Relaxed structures from a DFT study of the C54 TiSi2(001) / 6.8 Cl atoms per nm² / C54 TiSi2(001) junction

They can include metastable forms and reference structures, such as a clean host or a free molecule. Learned potentials proposed many of the starting structures, and made any amorphous part.

The stack (Cl4Si60Ti30), relaxed in r2SCAN under constraints:
94
Lattice="8.2279 0 0 -4.1139 7.1682 0 0 0 37" pbc="T T F"
Ti 2.057 1.195 6.5
Si 4.834 1.195 6.5
Si 7.508 1.195 6.5
Ti -2.057 3.584 6.5
Si 0.72 3.584 6.5
Si 3.394 3.584 6.5
Si -3.394 5.973 6.5
Si -0.72 5.973 6.5
Ti 2.057 5.973 6.5
Ti 0 0 8.63
Si 2.777 0 8.63
Si 5.451 0 8.63
Si -1.337 2.389 8.63
Si 1.337 2.389 8.63
Ti 4.114 2.389 8.63
Ti 0 4.779 8.63
Si 2.777 4.779 8.63
Si 5.451 4.779 8.63
Si 0.689 1.2 10.788
Si 3.424 1.187 10.765
Ti 6.179 1.198 10.786
Si -0.735 3.612 10.814
Ti 2.059 3.6 10.817
Si 4.85 3.559 10.798
Ti -2.064 5.973 10.751
Si 0.706 5.986 10.776
Si 3.404 5.993 10.805
Si 1.501 0.127 12.797
Si 2.766 2.286 12.927
Si 5.481 2.355 12.935
Ti 4.022 4.709 12.938
Si -1.416 4.805 12.916
Si 1.277 4.875 12.933
Si 2.643 7.046 12.92
Ti 4.11 0.005 12.979
Ti 0.03 2.431 12.985
Si -3.952 6.996 14.669
Si 1.938 3.446 14.899
Si 5.5 4.74 14.945
Ti 4.193 2.378 15.117
Si 6.68 2.535 15.058
Ti -0.185 4.768 15.142
Cl -0.085 7.154 15.472
Si 0.55 1.838 15.951
Cl 4.373 2.621 17.59
Cl -0.893 4.774 17.603
Cl 2.396 7.107 17.642
Ti -1.284 2.33 17.839
Si 1.244 1.403 18.314
Ti 7.215 0.079 19.959
Ti 3.095 2.439 19.973
Ti -1.019 4.796 20.044
Si 1.854 0.006 20.072
Si 0.265 2.542 20.051
Si 1.787 4.903 20.145
Si 5.911 2.517 20.176
Si 4.405 4.71 20.179
Si 0.268 7.039 20.194
Si -0.287 1.241 22.158
Si 2.369 1.238 22.187
Ti 5.148 1.226 22.202
Si -1.726 3.647 22.241
Ti 1.048 3.623 22.232
Si 3.778 3.602 22.232
Ti -3.08 6.026 22.218
Si 2.407 6.035 22.207
Si -0.313 5.985 22.26
Si 5.88 0.04 24.349
Si 0.295 0.052 24.349
Ti -1.012 2.425 24.344
Ti 3.087 0.046 24.356
Si 1.777 2.421 24.357
Si 4.428 2.427 24.354
Si -2.359 4.827 24.361
Si 0.321 4.812 24.368
Ti 3.093 4.821 24.357
Ti 1.039 1.235 26.499
Si 3.816 1.235 26.499
Si 6.49 1.235 26.499
Si -0.298 3.625 26.499
Si 2.376 3.625 26.499
Ti 5.153 3.625 26.499
Si -1.738 6.014 26.499
Ti 1.039 6.014 26.499
Si 3.816 6.014 26.499
Si 1.759 0.041 28.629
Si 4.433 0.041 28.629
Ti 7.21 0.041 28.629
Si 0.319 2.43 28.629
Ti 3.096 2.43 28.629
Si 5.873 2.43 28.629
Ti -1.018 4.819 28.629
Si 1.759 4.819 28.629
Si 4.433 4.819 28.629

The stack (Cl4Si60Ti30), relaxed in r2SCAN under constraints:
94
Lattice="8.2279 0 0 -4.1139 7.1682 0 0 0 37" pbc="T T F"
Ti 2.057 1.195 6.5
Si 4.834 1.195 6.5
Si 7.508 1.195 6.5
Ti -2.057 3.584 6.5
Si 0.72 3.584 6.5
Si 3.394 3.584 6.5
Si -3.394 5.973 6.5
Si -0.72 5.973 6.5
Ti 2.057 5.973 6.5
Ti 0 0 8.63
Si 2.777 0 8.63
Si 5.451 0 8.63
Si -1.337 2.389 8.63
Si 1.337 2.389 8.63
Ti 4.114 2.389 8.63
Ti 0 4.779 8.63
Si 2.777 4.779 8.63
Si 5.451 4.779 8.63
Si 3.362 1.203 10.735
Si 0.719 5.963 10.736
Ti 6.173 1.19 10.775
Ti 2.056 3.574 10.8
Si 4.853 3.592 10.769
Ti -2.06 5.968 10.782
Si 3.423 5.972 10.774
Si 0.699 1.199 10.864
Si -0.712 3.576 10.862
Si 5.242 2.342 12.812
Si 2.686 7.03 12.818
Si 1.559 0.119 12.92
Ti 4.101 4.759 12.922
Si -1.231 4.937 12.93
Si 1.369 4.883 12.896
Ti 0.036 7.162 12.898
Si 2.76 2.318 12.986
Ti -0.002 2.418 13.137
Si 5.97 3.639 14.626
Si 0.027 0.055 14.658
Si 2.277 3.821 14.813
Cl 4.604 0.003 15.215
Ti -0.023 4.824 15.192
Si 4.215 5.006 15.531
Si -0.788 2.257 15.824
Cl 3.576 2.119 17.211
Cl -1.507 5.799 17.238
Ti 5.69 3.574 17.368
Cl 2.533 6.779 17.406
Ti 2.712 4.41 17.495
Si 0.306 3.354 17.693
Si 0.256 2.004 19.621
Ti 3.057 2.153 19.62
Si 4.361 4.52 19.557
Ti -1.121 4.667 19.607
Si 5.9 2.19 19.664
Si 1.59 4.519 19.716
Ti 2.989 6.869 19.686
Si -2.421 7.127 19.831
Si 0.191 6.892 19.858
Si -0.396 0.948 21.844
Ti 5.096 0.979 21.849
Ti 0.944 3.325 21.805
Si -1.806 3.36 21.77
Si 3.725 3.367 21.766
Ti -3.164 5.726 21.792
Si 2.276 5.699 21.823
Si 2.358 0.992 21.883
Si -0.399 5.724 21.865
Si -2.427 4.546 23.95
Si -3.875 6.929 23.947
Ti -1.119 2.16 23.952
Si 1.671 2.159 23.964
Si 4.325 2.165 23.957
Si 0.225 4.53 23.961
Ti 3.015 4.529 23.956
Ti -1.099 6.929 23.988
Si 1.683 6.91 23.957
Ti 0.954 0.957 26.105
Si 3.731 0.957 26.105
Si 6.405 0.957 26.105
Si -0.383 3.346 26.105
Si 2.291 3.346 26.105
Ti 5.068 3.346 26.105
Si -1.823 5.735 26.105
Ti 0.954 5.735 26.105
Si 3.731 5.735 26.105
Si 0.234 2.151 28.235
Ti 3.011 2.151 28.235
Si 5.788 2.151 28.235
Ti -1.103 4.541 28.235
Si 1.674 4.541 28.235
Si 4.348 4.541 28.235
Si -2.44 6.93 28.235
Si 0.234 6.93 28.235
Ti 3.011 6.93 28.235

The stack (Cl4Si60Ti30), relaxed in r2SCAN under constraints:
94
Lattice="8.2279 0 0 -4.1139 7.1682 0 0 0 37" pbc="T T F"
Ti 2.057 1.195 6.5
Si 4.834 1.195 6.5
Si 7.508 1.195 6.5
Ti -2.057 3.584 6.5
Si 0.72 3.584 6.5
Si 3.394 3.584 6.5
Si -3.394 5.973 6.5
Si -0.72 5.973 6.5
Ti 2.057 5.973 6.5
Ti 0 0 8.63
Si 2.777 0 8.63
Si 5.451 0 8.63
Si -1.337 2.389 8.63
Si 1.337 2.389 8.63
Ti 4.114 2.389 8.63
Ti 0 4.779 8.63
Si 2.777 4.779 8.63
Si 5.451 4.779 8.63
Si 3.399 1.18 10.747
Si 0.704 1.197 10.827
Ti 6.184 1.188 10.785
Si -0.718 3.582 10.839
Ti 2.059 3.576 10.78
Si 4.849 3.579 10.788
Ti -2.059 5.968 10.753
Si 0.72 5.974 10.766
Si 3.419 5.973 10.783
Si 1.569 0.111 12.859
Si 2.792 2.307 12.925
Si 5.276 2.312 12.877
Si 1.358 4.833 12.92
Ti 4.098 4.751 12.946
Si -1.256 4.922 12.892
Si 2.706 7.056 12.862
Ti -0.017 2.396 13.029
Ti 0.045 7.14 12.985
Si 6.013 3.657 14.606
Si 0.133 0.104 14.662
Si 2.341 3.724 14.851
Ti -0.035 4.729 15.156
Cl 0.368 7.089 15.418
Si 4.257 5.02 15.585
Si 0.747 2.307 15.809
Cl -0.995 5.01 17.719
Cl 7.669 0.085 17.94
Cl 5.107 2.49 17.899
Ti -0.284 2.623 18.158
Ti 4.181 4.818 18.218
Si 1.979 3.646 18.29
Si 1.31 2.358 20.236
Ti 4.03 2.519 20.234
Ti -0.079 4.874 20.25
Ti 8.104 0.12 20.288
Si 2.637 4.965 20.295
Si 2.691 0.2 20.434
Si 5.329 4.912 20.426
Si -1.345 2.591 20.473
Si 1.174 7.146 20.466
Ti 1.969 3.685 22.431
Si 0.625 1.312 22.476
Si 3.327 1.311 22.487
Ti 6.079 1.305 22.482
Si -0.767 3.724 22.499
Si 4.72 3.695 22.465
Ti -2.148 6.087 22.517
Si 0.595 6.06 22.508
Si 3.307 6.074 22.473
Si 1.229 0.125 24.621
Ti 4.019 0.109 24.629
Si 6.808 0.101 24.611
Ti -0.09 2.502 24.62
Si 2.695 2.507 24.613
Si 5.344 2.502 24.615
Si -1.419 4.887 24.635
Si 1.25 4.874 24.614
Ti 4.024 4.884 24.615
Ti 1.965 1.305 26.765
Si 4.741 1.305 26.765
Si 7.415 1.305 26.765
Si 0.628 3.694 26.765
Si 3.302 3.694 26.765
Ti 6.078 3.694 26.765
Si -3.486 6.084 26.765
Si -0.812 6.084 26.765
Ti 1.965 6.084 26.765
Si 2.684 0.11 28.895
Si 5.359 0.11 28.895
Ti 8.135 0.11 28.895
Si -1.429 2.5 28.895
Si 1.245 2.5 28.895
Ti 4.022 2.5 28.895
Ti -0.092 4.889 28.895
Si 2.684 4.889 28.895
Si 5.359 4.889 28.895

The stack (Cl4Si62Ti31), relaxed in r2SCAN under constraints:
97
Lattice="8.2279 0 0 -4.1139 7.1682 0 0 0 37" pbc="T T F"
Ti 2.057 1.195 6.5
Si 4.834 1.195 6.5
Si 7.508 1.195 6.5
Ti -2.057 3.584 6.5
Si 0.72 3.584 6.5
Si 3.394 3.584 6.5
Si -3.394 5.973 6.5
Si -0.72 5.973 6.5
Ti 2.057 5.973 6.5
Ti 0 0 8.63
Si 2.777 0 8.63
Si 5.451 0 8.63
Si -1.337 2.389 8.63
Si 1.337 2.389 8.63
Ti 4.114 2.389 8.63
Ti 0 4.779 8.63
Si 2.777 4.779 8.63
Si 5.451 4.779 8.63
Si 0.735 1.192 10.763
Si 3.391 1.196 10.782
Ti 6.174 1.19 10.779
Si -0.718 3.571 10.761
Ti 2.057 3.584 10.775
Si 4.832 3.597 10.761
Ti -2.06 5.978 10.779
Si 0.723 5.972 10.782
Si 3.379 5.976 10.763
Si 1.328 0.023 12.917
Ti 4.114 0 12.926
Ti 0.01 2.386 12.903
Si 2.761 2.393 12.917
Si 5.464 2.434 12.877
Si -1.351 4.734 12.877
Si 1.352 4.775 12.917
Ti 4.104 4.782 12.903
Si 2.786 7.145 12.918
Si 7.207 1.292 14.937
Si 4.753 1.43 14.937
Si -0.639 5.738 14.938
Si -3.092 5.876 14.936
Si 0.775 3.607 15.03
Si 3.338 3.561 15.03
Ti 2.058 1.224 15.111
Ti 2.055 5.944 15.111
Ti -2.057 3.584 15.178
Si 4.112 7.167 16.426
Cl 2.791 1.22 17.546
Cl -0.592 3.286 17.548
Cl 4.707 3.881 17.548
Cl 1.321 5.948 17.547
Ti 2.056 3.584 17.593
Si 0 0.002 18.665
Ti 6.169 3.584 19.909
Ti 2.055 1.226 19.979
Si 3.337 3.566 20.05
Ti 2.056 5.941 19.979
Si 0.774 3.602 20.05
Si 7.207 1.294 20.154
Si 4.752 1.43 20.155
Si -0.642 5.738 20.156
Si -3.1 5.872 20.154
Si 1.328 0.022 22.173
Ti 4.112 0 22.165
Ti 0.01 2.387 22.185
Si 2.76 2.394 22.169
Si 5.464 2.434 22.213
Si -1.354 4.733 22.214
Si 1.35 4.773 22.169
Ti 4.101 4.78 22.186
Si 2.783 7.145 22.173
Si 0.734 1.191 24.326
Si 3.389 1.196 24.307
Ti 6.172 1.19 24.311
Si -0.72 3.57 24.329
Ti 2.055 3.584 24.314
Si 4.83 3.597 24.329
Ti -2.062 5.977 24.311
Si 0.722 5.971 24.308
Si 3.376 5.976 24.326
Si 2.775 0 26.459
Si 5.449 0 26.459
Ti 8.226 0 26.459
Si -1.339 2.389 26.459
Si 1.335 2.389 26.459
Ti 4.112 2.389 26.459
Ti -0.002 4.778 26.459
Si 2.775 4.778 26.459
Si 5.449 4.778 26.459
Ti 2.055 1.194 28.589
Si 4.832 1.194 28.589
Si 7.506 1.194 28.589
Si 0.718 3.584 28.589
Si 3.392 3.584 28.589
Ti 6.169 3.584 28.589
Si -3.396 5.973 28.589
Si -0.722 5.973 28.589
Ti 2.055 5.973 28.589

One of the parted halves (Cl2Si26Ti13), relaxed in r2SCAN with the first 18 atoms held:
41
Lattice="8.2279 0 0 -4.1139 7.1682 0 0 0 37" pbc="T T F"
Ti 2.057 1.195 6.5
Si 4.834 1.195 6.5
Si 7.508 1.195 6.5
Ti -2.057 3.584 6.5
Si 0.72 3.584 6.5
Si 3.394 3.584 6.5
Si -3.394 5.973 6.5
Si -0.72 5.973 6.5
Ti 2.057 5.973 6.5
Ti 0 0 8.63
Si 2.777 0 8.63
Si 5.451 0 8.63
Si -1.337 2.389 8.63
Si 1.337 2.389 8.63
Ti 4.114 2.389 8.63
Ti 0 4.779 8.63
Si 2.777 4.779 8.63
Si 5.451 4.779 8.63
Si 0.716 5.994 10.74
Si 0.705 1.186 10.785
Si 3.435 1.196 10.777
Ti 6.206 1.186 10.755
Si -0.713 3.594 10.806
Ti 2.047 3.59 10.779
Si 4.81 3.611 10.842
Ti -2.053 5.961 10.759
Si 3.426 5.956 10.84
Si 1.421 0.039 12.849
Si 5.411 2.286 12.845
Si 1.283 4.934 12.805
Ti -0.057 2.321 12.947
Si 2.765 2.297 12.854
Si -1.254 4.834 12.916
Si 2.682 7.078 12.893
Ti 4.114 0.022 12.967
Ti 4.116 4.782 13.124
Si -1.852 3.419 14.639
Si 0.026 0.186 14.664
Ti 4.069 2.389 14.945
Cl 4.105 0.107 15.46
Cl 2.986 4.311 15.558

One of the parted halves (Cl2Si32Ti16), relaxed in r2SCAN with the first 18 atoms held:
50
Lattice="8.2279 0 0 -4.1139 7.1682 0 0 0 37" pbc="T T F"
Ti 0.518 1.469 26.362
Si 3.295 1.469 26.362
Si 5.969 1.469 26.362
Si -0.819 3.858 26.362
Si 1.855 3.858 26.362
Ti 4.632 3.858 26.362
Si -2.259 6.248 26.362
Ti 0.518 6.248 26.362
Si 3.295 6.248 26.362
Si 1.238 0.274 28.492
Si 3.912 0.274 28.492
Ti 6.689 0.274 28.492
Si -0.202 2.663 28.492
Ti 2.575 2.663 28.492
Si 5.352 2.663 28.492
Ti -1.539 5.053 28.492
Si 1.238 5.053 28.492
Si 3.912 5.053 28.492
Cl 6.021 0.448 17.359
Cl -0.863 4.876 17.36
Ti 6.693 2.662 17.858
Si 0.838 1.679 18.227
Si 4.319 3.646 18.227
Ti 6.681 0.318 19.831
Ti -1.525 5.006 19.832
Si 1.355 0.219 19.935
Si 3.803 5.105 19.935
Si 3.892 0.118 20.041
Si 5.385 2.586 20.006
Si -0.227 2.738 20.006
Ti 2.579 2.662 19.958
Si 1.266 5.204 20.04
Si -0.823 1.452 22.04
Si 5.977 3.873 22.041
Si 1.858 1.452 22.083
Ti 4.619 1.455 22.108
Ti 0.536 3.87 22.108
Si 3.296 3.873 22.083
Si -0.834 6.207 22.099
Ti 4.634 6.247 22.07
Si 1.874 6.286 22.098
Ti 2.572 0.272 24.224
Si 5.355 0.276 24.226
Si 8.011 0.275 24.212
Si 1.255 2.651 24.223
Si 3.898 2.674 24.223
Ti 6.69 2.663 24.196
Si -0.202 5.049 24.226
Si -2.859 5.05 24.212
Ti 2.581 5.053 24.224

One of the parted halves (Cl2Si28Ti13), relaxed in r2SCAN with the first 18 atoms held:
43
Lattice="8.2279 0 0 -4.1139 7.1682 0 0 0 37" pbc="T T F"
Ti 2.057 1.195 6.5
Si 4.834 1.195 6.5
Si 7.508 1.195 6.5
Ti -2.057 3.584 6.5
Si 0.72 3.584 6.5
Si 3.394 3.584 6.5
Si -3.394 5.973 6.5
Si -0.72 5.973 6.5
Ti 2.057 5.973 6.5
Ti 0 0 8.63
Si 2.777 0 8.63
Si 5.451 0 8.63
Si -1.337 2.389 8.63
Si 1.337 2.389 8.63
Ti 4.114 2.389 8.63
Ti 0 4.779 8.63
Si 2.777 4.779 8.63
Si 5.451 4.779 8.63
Si 3.402 1.192 10.747
Si 0.729 5.98 10.746
Si 0.684 1.197 10.772
Ti 6.169 1.2 10.755
Si -0.737 3.587 10.778
Ti 2.055 3.607 10.777
Ti -2.067 5.974 10.782
Si 4.818 3.587 10.859
Si 3.399 5.975 10.851
Si 1.41 0.125 12.837
Ti 4.067 0.009 12.939
Si 5.356 2.228 12.905
Si 2.74 2.293 12.883
Ti -0.012 2.368 12.92
Si -1.193 4.816 12.864
Si 2.577 7.096 12.913
Si 1.322 4.888 12.955
Ti 4.117 4.805 13.085
Si -1.93 3.482 14.626
Si -0.04 0.104 14.663
Si 1.821 3.427 14.793
Ti 4.056 2.335 15.211
Cl -0.338 7.166 15.365
Si -0.092 2.304 15.633
Cl 4.268 2.789 17.377

One of the parted halves (Cl2Si30Ti16), relaxed in r2SCAN with the first 18 atoms held:
48
Lattice="8.2279 0 0 -4.1139 7.1682 0 0 0 37" pbc="T T F"
Ti 0.518 1.469 26.362
Si 3.295 1.469 26.362
Si 5.969 1.469 26.362
Si -0.819 3.858 26.362
Si 1.855 3.858 26.362
Ti 4.632 3.858 26.362
Si -2.259 6.248 26.362
Ti 0.518 6.248 26.362
Si 3.295 6.248 26.362
Si 1.238 0.274 28.492
Si 3.912 0.274 28.492
Ti 6.689 0.274 28.492
Si -0.202 2.663 28.492
Ti 2.575 2.663 28.492
Si 5.352 2.663 28.492
Ti -1.539 5.053 28.492
Si 1.238 5.053 28.492
Si 3.912 5.053 28.492
Cl 2.616 2.824 17.371
Cl -1.589 4.897 17.368
Ti 4.627 3.863 17.988
Si 5.375 2.623 19.918
Ti 2.607 2.668 19.878
Ti -1.576 5.05 19.878
Si 3.888 5.094 19.924
Si 3.881 0.195 19.99
Ti 6.687 0.273 20.004
Si 1.263 0.355 19.992
Si -0.243 2.46 20.026
Si 1.274 5.256 20.029
Ti 0.516 3.857 22.03
Si -0.829 1.453 22.136
Si 1.884 1.474 22.083
Ti 4.627 1.473 22.084
Si 3.295 3.861 22.06
Si 5.964 3.855 22.058
Si -0.851 6.244 22.082
Ti 4.634 6.244 22.086
Si 1.862 6.263 22.138
Ti 2.574 0.274 24.23
Si 5.344 0.287 24.231
Si 8.032 0.263 24.231
Si 1.241 2.669 24.205
Si 3.891 2.674 24.213
Ti 6.681 2.672 24.224
Si -2.856 5.043 24.213
Si -0.207 5.048 24.205
Ti 2.581 5.046 24.224

One of the parted halves (Cl2Si27Ti13), relaxed in r2SCAN with the first 18 atoms held:
42
Lattice="8.2279 0 0 -4.1139 7.1682 0 0 0 37" pbc="T T F"
Ti 2.057 1.195 6.5
Si 4.834 1.195 6.5
Si 7.508 1.195 6.5
Ti -2.057 3.584 6.5
Si 0.72 3.584 6.5
Si 3.394 3.584 6.5
Si -3.394 5.973 6.5
Si -0.72 5.973 6.5
Ti 2.057 5.973 6.5
Ti 0 0 8.63
Si 2.777 0 8.63
Si 5.451 0 8.63
Si -1.337 2.389 8.63
Si 1.337 2.389 8.63
Ti 4.114 2.389 8.63
Ti 0 4.779 8.63
Si 2.777 4.779 8.63
Si 5.451 4.779 8.63
Si 3.409 1.196 10.738
Ti 6.177 1.201 10.747
Si 0.734 5.975 10.736
Si 0.692 1.205 10.81
Si -0.706 3.561 10.825
Ti 2.054 3.596 10.78
Ti -2.061 5.97 10.751
Si 3.411 5.964 10.833
Si 4.815 3.591 10.854
Si 1.429 0.075 12.841
Ti 4.106 0.015 12.917
Si 2.753 2.234 12.87
Si 5.414 2.259 12.897
Si -1.211 4.85 12.853
Si 1.329 4.937 12.93
Si 2.663 7.112 12.878
Ti -0.015 2.337 13.067
Ti 4.166 4.842 13.091
Si -1.97 3.593 14.602
Si 2.059 3.569 14.693
Si -4.1 7.166 14.653
Ti 4.114 2.336 15.232
Cl -0.294 7.152 15.328
Cl 4.39 2.648 17.414

One of the parted halves (Cl2Si31Ti16), relaxed in r2SCAN with the first 18 atoms held:
49
Lattice="8.2279 0 0 -4.1139 7.1682 0 0 0 37" pbc="T T F"
Ti 0.518 1.469 26.362
Si 3.295 1.469 26.362
Si 5.969 1.469 26.362
Si -0.819 3.858 26.362
Si 1.855 3.858 26.362
Ti 4.632 3.858 26.362
Si -2.259 6.248 26.362
Ti 0.518 6.248 26.362
Si 3.295 6.248 26.362
Si 1.238 0.274 28.492
Si 3.912 0.274 28.492
Ti 6.689 0.274 28.492
Si -0.202 2.663 28.492
Ti 2.575 2.663 28.492
Si 5.352 2.663 28.492
Ti -1.539 5.053 28.492
Si 1.238 5.053 28.492
Si 3.912 5.053 28.492
Cl 5.916 0.437 17.355
Cl -1.643 4.877 17.356
Ti 6.659 2.579 17.896
Si 0.81 1.714 18.224
Ti 6.672 0.325 19.841
Si 1.347 0.249 19.94
Si 5.309 2.741 19.948
Ti -1.543 5.036 19.856
Si 3.859 0.128 20.042
Ti 2.547 2.682 19.969
Si -0.239 2.796 19.994
Si 3.794 4.945 20.019
Si 1.222 5.17 20.01
Si -0.827 1.465 22.029
Si 1.86 1.449 22.085
Ti 4.631 1.465 22.065
Ti 0.542 3.864 22.116
Si 3.287 3.854 22.124
Si 5.98 3.866 22.053
Si -0.834 6.218 22.113
Ti 4.625 6.247 22.061
Si 1.886 6.272 22.076
Ti 2.569 0.273 24.226
Si 5.356 0.276 24.213
Si 8.006 0.278 24.206
Si 1.255 2.651 24.231
Si 3.912 2.655 24.223
Ti 6.693 2.663 24.201
Si -2.869 5.055 24.211
Si -0.21 5.052 24.23
Ti 2.568 5.058 24.227

One of the parted halves (Cl2Si28Ti13), relaxed in r2SCAN with the first 18 atoms held:
43
Lattice="8.2279 0 0 -4.1139 7.1682 0 0 0 37" pbc="T T F"
Ti 2.057 1.195 6.5
Si 4.834 1.195 6.5
Si 7.508 1.195 6.5
Ti -2.057 3.584 6.5
Si 0.72 3.584 6.5
Si 3.394 3.584 6.5
Si -3.394 5.973 6.5
Si -0.72 5.973 6.5
Ti 2.057 5.973 6.5
Ti 0 0 8.63
Si 2.777 0 8.63
Si 5.451 0 8.63
Si -1.337 2.389 8.63
Si 1.337 2.389 8.63
Ti 4.114 2.389 8.63
Ti 0 4.779 8.63
Si 2.777 4.779 8.63
Si 5.451 4.779 8.63
Si 3.403 1.192 10.746
Si 0.73 5.979 10.746
Si 0.684 1.196 10.772
Ti 6.169 1.199 10.755
Si -0.738 3.587 10.778
Ti 2.055 3.606 10.777
Ti -2.067 5.973 10.783
Si 4.818 3.586 10.859
Si 3.4 5.975 10.851
Si 1.409 0.125 12.837
Ti 4.065 0.007 12.938
Si 5.355 2.225 12.907
Si 2.739 2.29 12.881
Ti -0.013 2.367 12.919
Si -1.194 4.814 12.865
Si 2.575 7.096 12.913
Si 1.321 4.887 12.955
Ti 4.116 4.804 13.087
Si -1.932 3.481 14.626
Si -0.041 0.102 14.663
Si 1.82 3.424 14.791
Ti 4.055 2.331 15.209
Cl -0.343 7.162 15.364
Si -0.094 2.301 15.632
Cl 4.273 2.786 17.375

One of the parted halves (Cl2Si30Ti16), relaxed in r2SCAN with the first 18 atoms held:
48
Lattice="8.2279 0 0 -4.1139 7.1682 0 0 0 37" pbc="T T F"
Ti 0.518 1.469 26.362
Si 3.295 1.469 26.362
Si 5.969 1.469 26.362
Si -0.819 3.858 26.362
Si 1.855 3.858 26.362
Ti 4.632 3.858 26.362
Si -2.259 6.248 26.362
Ti 0.518 6.248 26.362
Si 3.295 6.248 26.362
Si 1.238 0.274 28.492
Si 3.912 0.274 28.492
Ti 6.689 0.274 28.492
Si -0.202 2.663 28.492
Ti 2.575 2.663 28.492
Si 5.352 2.663 28.492
Ti -1.539 5.053 28.492
Si 1.238 5.053 28.492
Si 3.912 5.053 28.492
Cl 2.615 2.827 17.37
Cl -1.586 4.891 17.371
Ti 4.628 3.859 17.988
Si 5.37 2.62 19.921
Ti 2.606 2.669 19.878
Ti -1.575 5.047 19.879
Si 3.887 5.095 19.921
Si 3.883 0.195 19.989
Ti 6.688 0.275 20.005
Si 1.265 0.357 19.991
Si -0.245 2.464 20.028
Si 1.275 5.256 20.027
Ti 0.516 3.859 22.03
Si -0.828 1.454 22.137
Si 1.884 1.474 22.083
Ti 4.627 1.473 22.085
Si 3.296 3.862 22.059
Si 5.965 3.855 22.059
Si -0.85 6.244 22.081
Ti 4.635 6.244 22.085
Si 1.863 6.263 22.137
Ti 2.574 0.274 24.23
Si 5.344 0.286 24.231
Si 8.032 0.262 24.231
Si 1.241 2.669 24.205
Si 3.891 2.674 24.213
Ti 6.681 2.671 24.224
Si -2.856 5.043 24.212
Si -0.207 5.048 24.205
Ti 2.581 5.046 24.224

One of the parted halves (ClSi28Ti13), relaxed in r2SCAN with the first 18 atoms held:
42
Lattice="8.2279 0 0 -4.1139 7.1682 0 0 0 37" pbc="T T F"
Ti 2.057 1.195 6.5
Si 4.834 1.195 6.5
Si 7.508 1.195 6.5
Ti -2.057 3.584 6.5
Si 0.72 3.584 6.5
Si 3.394 3.584 6.5
Si -3.394 5.973 6.5
Si -0.72 5.973 6.5
Ti 2.057 5.973 6.5
Ti 0 0 8.63
Si 2.777 0 8.63
Si 5.451 0 8.63
Si -1.337 2.389 8.63
Si 1.337 2.389 8.63
Ti 4.114 2.389 8.63
Ti 0 4.779 8.63
Si 2.777 4.779 8.63
Si 5.451 4.779 8.63
Si 3.412 1.192 10.75
Si 0.687 1.195 10.777
Ti 6.176 1.193 10.757
Si -0.734 3.594 10.791
Ti 2.057 3.605 10.775
Si 4.82 3.591 10.836
Ti -2.06 5.965 10.784
Si 0.73 5.979 10.753
Si 3.402 5.969 10.849
Si 1.418 0.108 12.843
Ti 4.081 0.017 12.942
Si 2.722 2.287 12.873
Si 5.384 2.257 12.861
Ti -0.001 2.37 12.943
Si -1.178 4.819 12.895
Si 2.591 7.079 12.911
Si 1.334 4.877 12.958
Ti 4.109 4.777 13.067
Si -0.028 0.101 14.666
Si -1.937 3.471 14.668
Si 1.886 3.446 14.819
Ti 4.092 2.266 14.986
Cl -0.156 7.166 15.47
Si -0.05 2.301 15.644

One of the parted halves (Cl3Si30Ti16), relaxed in r2SCAN with the first 18 atoms held:
49
Lattice="8.2279 0 0 -4.1139 7.1682 0 0 0 37" pbc="T T F"
Ti 0.518 1.469 26.362
Si 3.295 1.469 26.362
Si 5.969 1.469 26.362
Si -0.819 3.858 26.362
Si 1.855 3.858 26.362
Ti 4.632 3.858 26.362
Si -2.259 6.248 26.362
Ti 0.518 6.248 26.362
Si 3.295 6.248 26.362
Si 1.238 0.274 28.492
Si 3.912 0.274 28.492
Ti 6.689 0.274 28.492
Si -0.202 2.663 28.492
Ti 2.575 2.663 28.492
Si 5.352 2.663 28.492
Ti -1.539 5.053 28.492
Si 1.238 5.053 28.492
Si 3.912 5.053 28.492
Cl 2.644 2.78 17.399
Cl -1.626 4.944 17.387
Cl 5.879 1.283 17.535
Ti 4.802 3.541 17.947
Ti 6.645 0.341 19.845
Si 3.895 5.092 19.839
Ti 2.594 2.662 19.868
Ti -1.542 5.016 19.866
Si 3.797 0.154 20.042
Si 1.205 0.367 19.98
Si -0.238 2.578 20.043
Si 1.278 5.22 20.002
Si 5.35 2.774 20.132
Si 3.306 3.876 22.021
Ti 4.617 1.448 22.092
Si -0.82 1.454 22.095
Si 1.876 1.46 22.079
Si -2.196 3.914 22.123
Ti 0.552 3.865 22.076
Si -0.841 6.221 22.105
Ti 4.643 6.241 22.08
Si 1.877 6.284 22.08
Ti 2.577 0.27 24.229
Si 5.358 0.28 24.228
Si 8.028 0.271 24.217
Si 1.252 2.657 24.214
Si 3.896 2.675 24.207
Ti 6.69 2.661 24.225
Si -0.194 5.045 24.224
Si -2.868 5.055 24.233
Ti 2.582 5.051 24.201
